Relaxed surfaces of KInO2 (R-3m)

Miller indices refer to the conventional cell with roughly a = 3.3 Å, c = 18.3 Å. A slab's termination, or an adsorbate's site, needn't be the most stable one. Unless it was free, the lattice is the bulk crystal's, which may come from another functional.

A (10-14) slab with H2O added as an adsorbate (H2In6K6O13), relaxed in r2SCAN with the first 14 atoms held:
27
Lattice="6.6197 0 0 0 7.2016 0 0 0 20.8334" pbc="T T F"
K 1.655 2.545 6.453
K 4.965 2.545 6.453
O 0 4.783 6.575
O 3.31 4.783 6.575
O 0 0.398 6.926
O 3.31 0.398 6.926
In 1.655 6.119 6.894
In 4.965 6.119 6.894
O 1.655 6.294 9.078
O 4.965 6.294 9.078
In 0 0.558 9.167
In 3.31 0.558 9.167
K 0 4.159 9.167
K 3.31 4.159 9.167
O 1.655 2.03 9.252
O 4.965 2.032 9.259
O 3.315 0.72 11.392
O 6.614 0.72 11.392
In 1.654 2.176 11.424
In 4.964 2.188 11.444
O 3.309 3.516 11.795
O 6.619 3.515 11.794
K 1.655 5.881 11.908
K 4.964 5.777 12.013
H 0.885 3.821 13.446
H 2.412 3.821 13.45
O 1.647 4.089 14.003

A (10-14) slab with H2O added as an adsorbate (H2In6K6O13), relaxed in r2SCAN with the first 14 atoms held:
27
Lattice="6.6197 0 0 0 7.2016 0 0 0 20.8334" pbc="T T F"
K 1.655 2.545 6.453
K 4.965 2.545 6.453
O 0 4.783 6.575
O 3.31 4.783 6.575
O 0 0.398 6.926
O 3.31 0.398 6.926
In 1.655 6.119 6.894
In 4.965 6.119 6.894
O 1.655 6.294 9.078
O 4.965 6.294 9.078
In 0 0.558 9.167
In 3.31 0.558 9.167
K 0 4.159 9.167
K 3.31 4.159 9.167
O 1.654 2.025 9.264
O 4.965 2.034 9.253
O 3.324 0.713 11.386
O 6.605 0.716 11.39
In 4.965 2.206 11.434
In 1.656 2.143 11.459
O 3.319 3.542 11.792
O 6.611 3.547 11.792
K 1.652 5.818 11.879
K 4.964 5.792 11.914
H 0.864 3.219 13.45
H 2.42 3.225 13.461
O 1.642 2.758 13.843

A (10-14) slab with H2O added as an adsorbate (H2In6K6O13), relaxed in r2SCAN with the first 14 atoms held:
27
Lattice="6.6197 0 0 0 7.2016 0 0 0 20.8334" pbc="T T F"
K 1.655 2.545 6.453
K 4.965 2.545 6.453
O 0 4.783 6.575
O 3.31 4.783 6.575
O 0 0.398 6.926
O 3.31 0.398 6.926
In 1.655 6.119 6.894
In 4.965 6.119 6.894
O 1.655 6.294 9.078
O 4.965 6.294 9.078
In 0 0.558 9.167
In 3.31 0.558 9.167
K 0 4.159 9.167
K 3.31 4.159 9.167
O 1.656 2.029 9.258
O 4.965 2.03 9.255
O 3.31 0.707 11.403
O 6.619 0.738 11.39
In 1.672 2.178 11.434
In 4.949 2.18 11.431
O 0.002 3.5 11.803
O 3.311 3.516 11.755
K 1.674 5.827 11.967
K 4.943 5.828 12.01
H 0.012 4.159 13.139
O 0.017 4.871 13.902
H 0.041 4.399 14.735
